Relaxed structures from a DFT study of Pt on Al's site in AlN (P63mc)

They can include metastable forms and reference structures, such as a clean host or a free molecule. Learned potentials proposed many of the starting structures, and made any amorphous part.

A periodic cell (Al149N150Pt, charge -1, net moment 2 μB), relaxed in HSE06:
300
Lattice="15.5237 0 0 -7.7618 13.4439 0 0 0 14.9044" pbc="T T T"
Al 7.76 4.482 -0.001
Al 6.209 7.17 -0.001
Al 9.312 7.17 -0.001
Pt 0 1.792 0.295
N 3.107 1.788 1.905
N 6.212 1.795 1.898
N 9.309 1.795 1.898
N 12.413 1.788 1.906
N -1.552 4.488 1.906
N 1.549 4.488 1.906
N 4.653 4.48 1.899
N 7.76 4.483 1.898
N 10.868 4.48 1.899
N -3.11 7.173 1.898
N -0.001 7.172 1.897
N 3.107 7.173 1.898
N 6.209 7.17 1.898
N 9.312 7.17 1.898
N -4.658 9.855 1.898
N -1.554 9.859 1.897
N 1.551 9.859 1.897
N 4.655 9.855 1.898
N 7.76 9.862 1.899
N -6.205 12.547 1.905
N -3.105 12.547 1.897
N -0.001 12.548 1.897
N 3.102 12.547 1.897
N 6.202 12.547 1.905
N -0.002 1.794 2.388
Al 4.66 0.897 2.482
Al 7.76 0.897 2.482
Al 10.861 0.897 2.482
Al 3.096 3.581 2.486
Al 6.207 3.586 2.482
Al 9.314 3.586 2.482
Al 12.425 3.581 2.486
Al -1.556 6.278 2.482
Al 1.554 6.278 2.482
Al 4.655 6.273 2.482
Al 7.76 6.274 2.483
Al 10.866 6.273 2.482
Al -3.107 8.963 2.482
Al -0.001 8.963 2.481
Al 3.104 8.963 2.482
Al 6.209 8.964 2.481
Al 9.312 8.964 2.481
Al -4.657 11.648 2.482
Al 4.654 11.648 2.482
Al -1.554 11.652 2.481
Al 1.551 11.652 2.481
Al 7.76 11.661 2.486
Al 1.585 0.877 2.553
Al 13.936 0.877 2.553
Al -0.002 3.625 2.554
N 1.603 0.867 4.449
N 4.668 0.896 4.382
N 7.76 0.895 4.381
N 10.852 0.896 4.382
N 13.918 0.867 4.449
N -0.001 3.646 4.45
N 3.105 3.586 4.388
N 6.21 3.586 4.381
N 9.311 3.586 4.381
N 12.416 3.586 4.388
N -1.559 6.286 4.382
N 1.557 6.286 4.382
N 4.657 6.276 4.381
N 7.76 6.274 4.382
N 10.864 6.276 4.381
N -3.105 8.964 4.381
N -0.001 8.965 4.38
N 3.102 8.964 4.381
N 6.208 8.961 4.381
N 9.313 8.961 4.38
N -4.651 11.641 4.382
N 4.648 11.641 4.382
N -1.552 11.651 4.38
N 1.549 11.651 4.38
N 7.76 11.65 4.388
Al -0.002 1.793 4.881
Al 3.123 1.793 4.987
Al 6.213 1.793 4.967
Al 9.308 1.793 4.967
Al 12.398 1.793 4.987
Al -1.564 4.499 4.988
Al 1.561 4.499 4.987
Al 4.658 4.483 4.965
Al 7.76 4.482 4.967
Al 10.863 4.483 4.965
Al -3.109 7.174 4.967
Al -0.001 7.172 4.965
Al 3.106 7.174 4.967
Al 6.209 7.17 4.967
Al 9.312 7.17 4.967
Al -4.656 9.855 4.967
Al -1.553 9.859 4.966
Al 1.551 9.859 4.966
Al 4.654 9.855 4.967
Al 7.76 9.857 4.965
Al -6.202 12.531 4.987
Al -3.105 12.547 4.965
Al -0.001 12.547 4.966
Al 3.102 12.547 4.965
Al 6.199 12.53 4.987
N -0.001 1.793 6.828
N 3.119 1.799 6.877
N 6.212 1.794 6.865
N 9.309 1.794 6.865
N 12.402 1.799 6.877
N -1.567 4.492 6.877
N 1.564 4.492 6.877
N 4.663 4.486 6.862
N 7.76 4.483 6.865
N 10.858 4.486 6.862
N -3.109 7.173 6.865
N -0.001 7.173 6.863
N 3.106 7.173 6.865
N 6.209 7.17 6.865
N 9.312 7.17 6.865
N -4.657 9.855 6.865
N -1.554 9.859 6.865
N 1.551 9.859 6.865
N 4.655 9.855 6.865
N 7.761 9.851 6.862
N -6.208 12.532 6.877
N -3.103 12.546 6.863
N -0.001 12.548 6.865
N 3.101 12.546 6.863
N 6.205 12.531 6.877
Al 1.547 0.899 7.419
Al 13.974 0.899 7.419
Al -0.001 3.581 7.42
Al 4.662 0.894 7.453
Al 7.76 0.896 7.454
Al 10.859 0.895 7.454
Al 3.111 3.59 7.452
Al 6.209 3.586 7.452
Al 9.312 3.586 7.452
Al 12.41 3.59 7.452
Al -1.555 6.28 7.454
Al 1.552 6.28 7.454
Al 4.657 6.275 7.452
Al 7.76 6.274 7.452
Al 10.864 6.275 7.452
Al -3.106 8.963 7.454
Al -0.001 8.963 7.453
Al 3.103 8.963 7.454
Al 6.208 8.962 7.452
Al 9.313 8.962 7.452
Al -4.654 11.647 7.453
Al 4.651 11.647 7.454
Al 7.76 11.643 7.452
Al -1.553 11.651 7.453
Al 1.551 11.651 7.453
N 1.555 0.894 9.32
N 4.664 0.892 9.345
N 10.858 0.892 9.345
N 13.966 0.894 9.32
N -0.001 3.59 9.32
N 3.111 3.59 9.339
N 6.209 3.585 9.349
N 9.312 3.585 9.349
N 12.41 3.59 9.339
N -1.554 6.283 9.346
N 1.551 6.283 9.345
N 4.656 6.275 9.349
N 10.865 6.275 9.349
N 6.208 8.962 9.349
N 9.314 8.962 9.349
N -4.651 11.647 9.345
N 4.648 11.647 9.345
N 7.76 11.642 9.339
N 7.761 0.896 9.351
N 7.761 6.274 9.35
N -3.106 8.963 9.351
N -0.001 8.964 9.351
N 3.103 8.963 9.351
N -1.552 11.651 9.351
N 1.55 11.651 9.351
Al -0.001 1.793 9.898
Al 3.104 1.794 9.914
Al 6.208 1.792 9.938
Al 9.313 1.792 9.939
Al 12.417 1.794 9.914
Al -1.555 4.482 9.914
Al 1.552 4.482 9.914
Al 4.656 4.482 9.938
Al 7.761 4.481 9.938
Al 10.865 4.482 9.938
Al -3.106 7.17 9.939
Al -0.001 7.17 9.939
Al 3.103 7.17 9.939
Al 6.208 7.171 9.938
Al 9.313 7.171 9.938
Al -4.658 9.86 9.938
Al -1.554 9.859 9.938
Al 1.551 9.859 9.938
Al 4.655 9.86 9.938
Al 7.761 9.859 9.938
Al -6.211 12.546 9.914
Al -3.106 12.548 9.939
Al -0.001 12.548 9.938
Al 3.103 12.548 9.939
Al 6.209 12.547 9.914
N -0.001 1.793 11.778
N 3.112 1.8 11.799
N 6.209 1.793 11.834
N 9.312 1.793 11.834
N 12.409 1.8 11.8
N -1.564 4.485 11.8
N 1.561 4.485 11.8
N 4.659 4.483 11.833
N 7.761 4.482 11.834
N 10.862 4.483 11.833
N -3.107 7.171 11.834
N -0.001 7.169 11.835
N 3.104 7.171 11.834
N 6.208 7.17 11.834
N 9.313 7.17 11.834
N -4.658 9.858 11.834
N -1.553 9.859 11.836
N 1.551 9.859 11.836
N 4.656 9.858 11.834
N 7.761 9.855 11.833
N -6.213 12.537 11.799
N -3.107 12.549 11.835
N -0.001 12.548 11.836
N 3.105 12.549 11.835
N 6.21 12.537 11.8
Al 1.546 0.899 12.38
Al 4.646 0.902 12.42
Al 7.761 0.897 12.422
Al 10.875 0.902 12.42
Al 13.976 0.9 12.38
Al -0.001 3.579 12.381
Al 3.097 3.582 12.409
Al 6.207 3.585 12.421
Al 9.314 3.585 12.421
Al 12.424 3.582 12.41
Al -1.554 6.263 12.42
Al 1.551 6.263 12.42
Al 4.655 6.273 12.421
Al 7.761 6.274 12.42
Al 10.866 6.273 12.421
Al -3.107 8.962 12.422
Al -0.001 8.96 12.423
Al 3.104 8.962 12.422
Al 6.208 8.964 12.421
Al 9.313 8.964 12.421
Al -4.668 11.657 12.42
Al -1.556 11.653 12.423
Al 1.554 11.653 12.423
Al 4.665 11.657 12.42
Al 7.761 11.658 12.409
N 1.674 0.825 14.214
N 13.848 0.826 14.215
N -0.001 3.726 14.216
N 4.669 0.901 14.318
N 7.761 0.897 14.319
N 10.852 0.901 14.318
N 3.107 3.587 14.312
N 6.21 3.588 14.319
N 9.311 3.588 14.319
N 12.414 3.587 14.312
N -1.564 6.283 14.318
N 1.562 6.283 14.318
N 4.659 6.274 14.319
N 7.76 6.274 14.318
N 10.862 6.274 14.319
N -3.107 8.962 14.319
N -0.001 8.963 14.32
N 3.104 8.962 14.318
N 6.209 8.96 14.319
N 9.312 8.96 14.319
N -4.656 11.637 14.318
N 4.653 11.638 14.318
N 7.761 11.647 14.312
N -1.554 11.652 14.32
N 1.551 11.652 14.32
Al 3.093 1.79 14.9
Al 6.21 1.794 14.903
Al 9.312 1.794 14.903
Al 12.429 1.79 14.9
Al -1.546 4.473 14.9
Al 1.544 4.474 14.9
Al 4.651 4.479 14.902
Al 10.87 4.479 14.902
Al -3.108 7.171 14.903
Al -0.001 7.162 14.899
Al 3.105 7.171 14.903
Al -4.659 9.857 14.903
Al -1.555 9.859 14.902
Al 1.552 9.859 14.902
Al 4.656 9.857 14.903
Al 7.761 9.864 14.902
Al -0.001 12.549 14.902
Al -6.214 12.558 14.9
Al -3.113 12.552 14.899
Al 3.11 12.552 14.899
Al 6.211 12.558 14.9

A periodic cell (Al149N150Pt, charge +1, net moment 2 μB), relaxed in DD-r2SCAN (23.6% exact exchange):
300
Lattice="15.468 0 0 -7.734 13.3956 0 0 0 14.8518" pbc="T T T"
Al 0.013 1.794 0
Al 3.093 1.789 0
Al 6.173 1.794 0
Al 9.23 1.838 0.02
Al 12.424 1.838 0.02
Al -1.538 4.478 0.002
Al 1.549 4.464 0
Al 4.637 4.464 0
Al 7.723 4.478 0.002
Al 10.827 4.475 0
Al -3.095 7.145 -0.001
Al -0.007 7.129 0.002
Al 3.093 7.129 0
Al 6.193 7.129 0.002
Al 9.281 7.145 -0.001
Al -4.641 9.822 -0.001
Al -1.556 9.819 0
Al 1.526 9.754 0.02
Al 4.659 9.754 0.02
Al 7.741 9.819 0
Al -6.172 12.505 0.002
Al -3.111 12.505 0.002
Al -0.071 12.52 0.02
Al 6.256 12.52 0.02
N 0.001 1.787 1.891
N 3.093 1.787 1.89
N 6.185 1.787 1.891
N 9.27 1.793 1.896
N 12.383 1.793 1.896
N -1.545 4.467 1.893
N 1.547 4.465 1.89
N 4.639 4.465 1.89
N 7.731 4.467 1.893
N 10.827 4.465 1.892
N -3.094 7.144 1.891
N -0.001 7.141 1.893
N 3.093 7.143 1.891
N 6.187 7.141 1.893
N 9.279 7.144 1.891
N -4.641 9.824 1.891
N -1.547 9.824 1.892
N 1.545 9.812 1.896
N 4.641 9.812 1.896
N 7.733 9.824 1.892
N -6.185 12.504 1.893
N -3.097 12.504 1.893
N -0.012 12.507 1.896
N 3.093 12.503 1.85
N 6.198 12.507 1.896
Al 1.549 0.895 2.478
Al 4.637 0.895 2.478
Al 7.724 0.898 2.488
Al 10.827 0.934 2.465
Al 13.929 0.898 2.488
Al 0.002 3.574 2.478
Al 3.093 3.572 2.477
Al 6.184 3.574 2.478
Al 9.277 3.585 2.484
Al 12.377 3.585 2.484
Al 1.546 6.248 2.478
Al 4.64 6.248 2.478
Al -1.549 6.252 2.479
Al 7.735 6.252 2.479
Al 10.827 6.254 2.476
Al -3.097 8.929 2.476
Al -0.01 8.921 2.484
Al 3.093 8.92 2.488
Al 6.196 8.921 2.484
Al 9.282 8.929 2.476
Al -4.641 11.608 2.479
Al -1.56 11.606 2.484
Al 1.51 11.589 2.465
Al 4.675 11.589 2.465
Al 7.746 11.606 2.484
N 10.827 0.883 4.349
N 1.555 11.615 4.349
N 4.631 11.615 4.349
N 1.546 0.893 4.367
N 4.64 0.893 4.367
N 7.734 0.893 4.373
N 13.92 0.893 4.373
N -0.001 3.572 4.367
N 3.093 3.572 4.366
N 6.187 3.572 4.367
N 9.281 3.57 4.371
N 12.373 3.57 4.371
N -1.548 6.252 4.368
N 1.546 6.252 4.367
N 4.64 6.252 4.367
N 7.734 6.252 4.368
N 10.827 6.251 4.366
N -3.094 8.931 4.366
N 0 8.932 4.371
N 3.093 8.931 4.373
N 6.185 8.932 4.371
N 9.28 8.931 4.366
N -4.641 11.609 4.368
N -1.545 11.61 4.371
N 7.731 11.61 4.371
Al 0.003 1.788 4.954
Al 3.093 1.787 4.952
Al 6.183 1.788 4.954
Al 9.28 1.786 4.954
Al 12.374 1.786 4.954
Al -1.546 4.466 4.953
Al 1.547 4.465 4.952
Al 4.639 4.465 4.952
Al 7.732 4.466 4.953
Al 10.827 4.468 4.954
Al -3.095 7.145 4.952
Al 0 7.143 4.953
Al 3.093 7.141 4.954
Al 6.186 7.143 4.953
Al 9.281 7.145 4.952
Al -4.641 9.823 4.952
Al -1.55 9.822 4.954
Al 1.547 9.824 4.954
Al 4.639 9.824 4.954
Al 7.736 9.822 4.954
Al -6.186 12.504 4.953
Al -3.096 12.504 4.953
Al 0 12.503 4.954
Al 3.093 12.503 4.963
Al 6.186 12.503 4.954
N -0.001 1.786 6.842
N 3.093 1.786 6.841
N 6.187 1.786 6.842
N 9.286 1.782 6.847
N 12.368 1.782 6.847
N -1.547 4.464 6.842
N 1.546 4.465 6.841
N 4.64 4.465 6.841
N 7.733 4.464 6.842
N 10.827 4.466 6.842
N -3.095 7.145 6.841
N 0 7.145 6.842
N 3.093 7.145 6.842
N 6.186 7.145 6.842
N 9.28 7.145 6.841
N -4.641 9.823 6.841
N -1.548 9.823 6.842
N 1.546 9.831 6.847
N 4.639 9.831 6.847
N 7.734 9.823 6.842
N -6.189 12.503 6.842
N -3.094 12.503 6.842
N 0.006 12.499 6.847
N 6.18 12.499 6.847
N 3.093 12.503 6.852
Al 1.547 0.894 7.426
Al 4.639 0.894 7.426
Al 7.731 0.894 7.424
Al 10.827 0.891 7.442
Al 13.922 0.894 7.424
Al 0 3.573 7.426
Al 3.093 3.572 7.425
Al 6.185 3.573 7.426
Al 9.28 3.575 7.424
Al 12.373 3.575 7.424
Al -1.548 6.252 7.424
Al 1.546 6.25 7.426
Al 4.64 6.25 7.426
Al 7.734 6.252 7.424
Al 10.827 6.253 7.426
Al -3.096 8.93 7.426
Al -0.003 8.929 7.424
Al 3.093 8.928 7.424
Al 6.189 8.929 7.424
Al 9.281 8.93 7.426
Al -4.641 11.609 7.424
Al -1.55 11.608 7.424
Al 1.548 11.611 7.442
Al 4.638 11.611 7.442
Al 7.736 11.608 7.424
N 1.547 0.893 9.316
N 4.639 0.893 9.316
N 7.731 0.895 9.314
N 10.827 0.885 9.349
N 13.923 0.895 9.314
N 0 3.573 9.316
N 3.093 3.572 9.316
N 6.186 3.573 9.316
N 9.28 3.574 9.314
N 12.373 3.574 9.314
N -1.548 6.252 9.314
N 1.546 6.251 9.316
N 4.64 6.251 9.316
N 7.734 6.252 9.314
N 10.827 6.252 9.317
N -3.095 8.93 9.317
N -0.002 8.93 9.314
N 3.093 8.928 9.314
N 6.188 8.93 9.314
N 9.28 8.93 9.317
N -4.641 11.608 9.314
N -1.549 11.608 9.314
N 1.553 11.614 9.349
N 4.633 11.614 9.349
N 7.735 11.608 9.314
Al 0.004 1.789 9.899
Al 3.093 1.787 9.899
Al 6.182 1.789 9.899
Al 9.269 1.795 9.895
Al 12.385 1.795 9.895
Al -1.545 4.468 9.897
Al 1.547 4.465 9.899
Al 4.639 4.465 9.899
Al 7.731 4.468 9.897
Al 10.827 4.468 9.899
Al -3.095 7.145 9.899
Al -0.002 7.141 9.897
Al 3.093 7.139 9.899
Al 6.188 7.141 9.897
Al 9.28 7.145 9.899
Al -4.641 9.823 9.899
Al -1.55 9.822 9.899
Al 1.544 9.809 9.895
Al 4.642 9.809 9.895
Al 7.736 9.822 9.899
Al -6.184 12.503 9.897
Al -3.098 12.503 9.897
Al -0.014 12.508 9.895
Al 3.093 12.503 9.93
Al 6.2 12.508 9.895
N 0.003 1.788 11.791
N 3.093 1.788 11.79
N 6.183 1.788 11.791
N 9.266 1.797 11.784
N 12.387 1.797 11.784
N -1.543 4.468 11.787
N 1.547 4.465 11.79
N 4.639 4.465 11.79
N 7.729 4.468 11.787
N 10.827 4.465 11.792
N -3.094 7.144 11.791
N -0.001 7.139 11.787
N 3.093 7.14 11.791
N 6.187 7.139 11.787
N 9.28 7.144 11.791
N -4.641 9.824 11.791
N -1.547 9.824 11.792
N 1.544 9.806 11.784
N 4.642 9.806 11.784
N 7.733 9.824 11.792
N -6.183 12.505 11.787
N -3.099 12.505 11.787
N -0.017 12.509 11.784
N 6.203 12.509 11.784
N 3.093 12.503 11.934
Al 10.827 0.959 12.345
Al 1.489 11.576 12.345
Al 4.697 11.577 12.345
Al 1.55 0.894 12.373
Al 4.636 0.894 12.373
Al 7.724 0.899 12.372
Al 13.93 0.899 12.372
Al 0.002 3.575 12.373
Al 3.093 3.572 12.374
Al 6.184 3.575 12.373
Al 9.273 3.587 12.373
Al 12.381 3.587 12.373
Al 1.545 6.248 12.373
Al 4.641 6.248 12.373
Al -1.548 6.252 12.373
Al 7.734 6.252 12.373
Al 10.827 6.254 12.375
Al -3.097 8.929 12.375
Al -0.01 8.917 12.373
Al 3.093 8.92 12.372
Al 6.196 8.917 12.373
Al 9.283 8.929 12.375
Al -4.641 11.609 12.373
Al -1.564 11.608 12.373
Al 7.75 11.608 12.373
N 10.827 1.098 14.239
N 1.369 11.507 14.239
N 4.817 11.507 14.239
N 1.549 0.893 14.267
N 4.637 0.893 14.267
N 7.728 0.896 14.268
N 13.926 0.896 14.268
N 0.001 3.575 14.267
N 3.093 3.572 14.266
N 6.185 3.575 14.267
N 9.268 3.598 14.265
N 12.386 3.598 14.265
N 1.545 6.249 14.267
N 4.641 6.249 14.267
N -1.55 6.253 14.264
N 7.735 6.253 14.264
N 10.827 6.255 14.266
N -3.097 8.929 14.266
N -0.017 8.907 14.265
N 3.093 8.925 14.268
N 6.203 8.907 14.265
N 9.283 8.929 14.266
N -4.641 11.607 14.264
N -1.576 11.607 14.265
N 7.762 11.607 14.265
Pt 3.093 12.503 14.688

A periodic cell (Al149N150Pt, net moment 3 μB), relaxed in DD-r2SCAN (23.6% exact exchange):
300
Lattice="15.468 0 0 -7.734 13.3956 0 0 0 14.8518" pbc="T T T"
Al 0.004 1.789 -0.001
Al 3.093 1.788 0
Al 6.182 1.789 -0.001
Al 9.257 1.816 0.007
Al 12.397 1.816 0.007
Al -1.541 4.473 0.001
Al 1.548 4.464 0
Al 4.638 4.464 0
Al 7.727 4.473 0.001
Al -3.095 7.145 -0.001
Al -0.005 7.135 0.001
Al 3.093 7.139 -0.001
Al 6.19 7.135 0.001
Al 9.28 7.145 -0.001
Al -4.641 9.823 -0.001
Al 1.532 9.789 0.007
Al 4.654 9.789 0.007
Al -6.178 12.504 0.001
Al -3.104 12.504 0.001
Al -0.038 12.508 0.007
Pt 3.093 12.503 0.022
Al 6.224 12.508 0.007
N -0.002 1.785 1.892
N 3.093 1.787 1.891
N 6.188 1.785 1.892
N 9.28 1.79 1.897
N 12.374 1.79 1.897
N -1.545 4.467 1.893
N 1.547 4.465 1.891
N 4.639 4.465 1.891
N 7.731 4.467 1.893
N 10.827 4.466 1.891
N -3.094 7.144 1.891
N -0.001 7.142 1.893
N 3.093 7.146 1.892
N 6.186 7.142 1.893
N 9.28 7.144 1.891
N -4.641 9.824 1.891
N -1.548 9.823 1.891
N 1.543 9.822 1.897
N 4.643 9.822 1.897
N 7.734 9.823 1.891
N -6.186 12.504 1.893
N -3.097 12.504 1.893
N -0.004 12.501 1.897
N 6.189 12.501 1.897
N 3.093 12.503 2.115
Al 1.547 0.894 2.476
Al 4.639 0.894 2.476
Al 7.734 0.892 2.482
Al 10.827 0.922 2.517
Al 13.919 0.892 2.482
Al 0 3.572 2.476
Al 3.093 3.572 2.476
Al 6.186 3.572 2.476
Al 9.278 3.578 2.478
Al 12.375 3.578 2.478
Al -1.548 6.252 2.477
Al 1.546 6.251 2.476
Al 4.639 6.251 2.476
Al 7.734 6.252 2.477
Al 10.827 6.252 2.474
Al -3.095 8.93 2.474
Al -0.005 8.926 2.478
Al 3.093 8.932 2.482
Al 6.191 8.926 2.478
Al 9.281 8.93 2.474
Al -4.641 11.609 2.477
Al -1.554 11.608 2.478
Al 1.521 11.595 2.517
Al 4.665 11.595 2.517
Al 7.739 11.608 2.478
N 1.547 0.893 4.366
N 4.639 0.893 4.366
N 7.733 0.893 4.373
N 10.827 0.912 4.401
N 13.92 0.893 4.373
N 0 3.573 4.366
N 3.093 3.572 4.366
N 6.186 3.573 4.366
N 9.278 3.576 4.369
N 12.375 3.576 4.369
N -1.548 6.252 4.367
N 1.546 6.251 4.366
N 4.64 6.251 4.366
N 7.734 6.252 4.367
N 10.827 6.252 4.365
N -3.095 8.93 4.365
N -0.003 8.927 4.369
N 3.093 8.931 4.373
N 6.189 8.927 4.369
N 9.281 8.93 4.365
N -4.641 11.609 4.367
N -1.551 11.609 4.369
N 1.53 11.6 4.401
N 4.656 11.6 4.401
N 7.737 11.609 4.369
Al 3.093 12.503 4.945
Al 0.001 1.787 4.951
Al 3.093 1.787 4.951
Al 6.184 1.787 4.951
Al 9.275 1.793 4.964
Al 12.379 1.793 4.964
Al -1.546 4.467 4.951
Al 1.547 4.465 4.951
Al 4.639 4.465 4.951
Al 7.731 4.467 4.951
Al 10.827 4.467 4.951
Al -3.095 7.145 4.95
Al -0.001 7.142 4.951
Al 3.093 7.142 4.951
Al 6.187 7.142 4.951
Al 9.281 7.145 4.95
Al -4.641 9.823 4.95
Al -1.549 9.822 4.951
Al 1.542 9.816 4.964
Al 4.643 9.816 4.964
Al 7.735 9.822 4.951
Al -6.185 12.503 4.951
Al -3.097 12.503 4.951
Al -0.009 12.503 4.964
Al 6.195 12.503 4.964
N 0.003 1.788 6.84
N 3.093 1.787 6.841
N 6.183 1.788 6.84
N -1.546 4.466 6.841
N 1.547 4.465 6.841
N 4.639 4.465 6.841
N 7.732 4.466 6.841
N 10.827 4.467 6.841
N -3.095 7.145 6.841
N -0.001 7.142 6.841
N 3.093 7.141 6.84
N 6.187 7.142 6.841
N 9.28 7.145 6.841
N -4.641 9.823 6.841
N -1.549 9.823 6.841
N 7.735 9.823 6.841
N -6.186 12.504 6.841
N -3.096 12.504 6.841
N 3.093 12.503 6.843
N 9.276 1.79 6.851
N 12.378 1.79 6.851
N 1.545 9.818 6.851
N 4.641 9.818 6.851
N -0.006 12.504 6.851
N 6.192 12.504 6.851
Al 1.547 0.894 7.426
Al 4.638 0.894 7.426
Al 7.728 0.896 7.426
Al 10.827 0.894 7.422
Al 13.926 0.896 7.426
Al 0 3.573 7.426
Al 3.093 3.572 7.426
Al 6.185 3.573 7.426
Al 9.279 3.577 7.426
Al 12.374 3.577 7.426
Al -1.548 6.252 7.426
Al 1.546 6.25 7.426
Al 4.64 6.25 7.426
Al 7.734 6.252 7.426
Al 10.827 6.252 7.426
Al -3.095 8.93 7.426
Al -0.005 8.927 7.426
Al 3.093 8.925 7.426
Al 6.19 8.927 7.426
Al 9.281 8.93 7.426
Al -4.641 11.609 7.426
Al -1.552 11.608 7.426
Al 1.545 11.609 7.422
Al 4.64 11.609 7.422
Al 7.738 11.608 7.426
N 1.547 0.893 9.316
N 4.639 0.893 9.316
N 7.728 0.896 9.311
N 10.827 0.895 9.316
N 13.926 0.896 9.311
N 0 3.573 9.316
N 3.093 3.572 9.317
N 6.186 3.573 9.316
N 9.28 3.578 9.314
N 12.374 3.578 9.314
N -1.548 6.252 9.316
N 1.546 6.25 9.316
N 4.64 6.25 9.316
N 7.734 6.252 9.316
N 10.827 6.252 9.317
N -3.095 8.93 9.317
N -0.006 8.927 9.314
N 3.093 8.924 9.311
N 6.191 8.927 9.314
N 9.281 8.93 9.317
N -4.641 11.609 9.316
N -1.553 11.607 9.314
N 1.544 11.609 9.316
N 4.641 11.609 9.316
N 7.739 11.607 9.314
Al 0.002 1.788 9.901
Al 3.093 1.786 9.901
Al 6.184 1.788 9.901
Al 9.274 1.791 9.888
Al 12.38 1.791 9.888
Al -1.546 4.467 9.9
Al 1.546 4.465 9.901
Al 4.639 4.465 9.901
Al 7.732 4.467 9.9
Al 10.827 4.467 9.902
Al -3.094 7.144 9.901
Al -0.001 7.143 9.9
Al 3.093 7.142 9.901
Al 6.187 7.143 9.9
Al 9.28 7.144 9.901
Al -4.641 9.823 9.901
Al -1.549 9.823 9.902
Al 1.545 9.816 9.888
Al 4.641 9.816 9.888
Al 7.735 9.823 9.902
Al -6.186 12.503 9.9
Al -3.096 12.503 9.9
Al -0.008 12.506 9.888
Al 3.093 12.503 9.891
Al 6.193 12.506 9.888
N 0.003 1.788 11.792
N 3.093 1.787 11.792
N 6.183 1.788 11.792
N 9.268 1.793 11.772
N 12.385 1.793 11.772
N -1.545 4.467 11.79
N 1.547 4.465 11.792
N 4.639 4.465 11.792
N 7.73 4.467 11.79
N 10.827 4.465 11.793
N -3.094 7.144 11.792
N -0.001 7.141 11.79
N 3.093 7.141 11.792
N 6.187 7.141 11.79
N 9.28 7.144 11.792
N -4.641 9.824 11.792
N -1.547 9.824 11.793
N 1.546 9.81 11.772
N 4.64 9.81 11.772
N 7.733 9.824 11.793
N -6.185 12.504 11.79
N -3.097 12.504 11.79
N -0.013 12.509 11.772
N 3.093 12.503 11.792
N 6.199 12.509 11.772
Al 10.827 0.915 12.333
Al 1.527 11.599 12.333
Al 4.658 11.599 12.333
Al 1.547 0.893 12.375
Al 4.638 0.893 12.375
Al 7.732 0.894 12.368
Al 13.922 0.894 12.368
Al 0 3.573 12.375
Al 3.093 3.572 12.375
Al 6.186 3.573 12.375
Al 9.277 3.575 12.374
Al 12.377 3.575 12.374
Al -1.547 6.251 12.375
Al 1.546 6.25 12.375
Al 4.64 6.25 12.375
Al 7.733 6.251 12.375
Al 10.827 6.252 12.377
Al -3.095 8.93 12.377
Al -0.001 8.926 12.374
Al 3.093 8.929 12.368
Al 6.187 8.926 12.374
Al 9.28 8.93 12.377
Al -4.641 11.61 12.375
Al -1.551 11.611 12.374
Al 7.737 11.611 12.374
N 10.827 1.077 14.198
N 1.387 11.518 14.198
N 4.799 11.518 14.198
N 1.548 0.894 14.268
N 4.637 0.894 14.268
N 7.73 0.895 14.265
N 13.924 0.895 14.265
N 0.002 3.574 14.268
N 3.093 3.572 14.267
N 6.184 3.574 14.268
N 9.268 3.594 14.266
N 12.386 3.594 14.266
N 1.546 6.249 14.268
N 4.64 6.249 14.268
N -1.548 6.252 14.266
N 7.734 6.252 14.266
N 10.827 6.254 14.268
N -3.097 8.929 14.268
N -0.013 8.909 14.266
N 3.093 8.927 14.265
N 6.199 8.909 14.266
N 9.282 8.929 14.268
N -4.641 11.609 14.266
N -1.572 11.609 14.266
N 7.758 11.609 14.266
Al 10.827 4.468 14.849
Al -1.55 9.822 14.849
Al 7.736 9.822 14.849
